Relaxed surfaces of LaGe (Cmcm)

Miller indices refer to the conventional cell with roughly a = 4.6 Å, b = 11.3 Å, c = 4.2 Å. A slab's termination, or an adsorbate's site, needn't be the most stable one. Unless it was free, the lattice is the bulk crystal's, which may come from another functional.

A (010) slab (4 Ge and 4 La atoms, net moment 0.8 μB), relaxed in r2SCAN:
8
Lattice="4.1297 0 0 0 4.5781 0 0 0 24.5715" pbc="T T F"
La 1.032 2.289 7.894
Ge 3.097 0 8.549
Ge 1.032 0 10.277
La 3.097 2.289 11.013
La 1.032 0 13.558
Ge 3.097 2.289 14.295
Ge 1.032 2.289 16.022
La 3.097 0 16.677

A (111) slab (16 Ge and 16 La atoms), relaxed in r2SCAN:
32
Lattice="6.1655 0 0 2.7661 11.8428 0 0 0 25.5647" pbc="T T F"
Ge 1.505 4.873 7.896
Ge 5.971 10.795 7.896
La 4.544 5.605 8.056
La 2.844 11.526 8.056
La 3.053 2.156 8.707
La 7.519 8.078 8.707
Ge 6.137 2.979 8.756
Ge 4.437 8.901 8.756
Ge 4.735 4.181 10.809
Ge 3.036 10.103 10.809
La 1.661 4.931 10.998
La 6.127 10.853 10.998
La 6.441 1.414 11.595
La 4.741 7.335 11.595
Ge 3.359 2.128 11.792
Ge 7.825 8.05 11.792
Ge 1.94 3.362 13.773
Ge 6.406 9.284 13.773
La 5.024 4.077 13.97
La 3.324 9.999 13.97
La 3.639 0.56 14.567
La 1.939 6.481 14.567
Ge 0.564 1.31 14.756
Ge 5.03 7.231 14.756
Ge 5.328 2.512 16.808
Ge 3.628 8.433 16.808
La 2.247 3.334 16.858
La 6.712 9.256 16.858
La 5.221 5.808 17.508
La 3.522 11.729 17.508
Ge 3.795 0.618 17.669
Ge 2.095 6.539 17.669
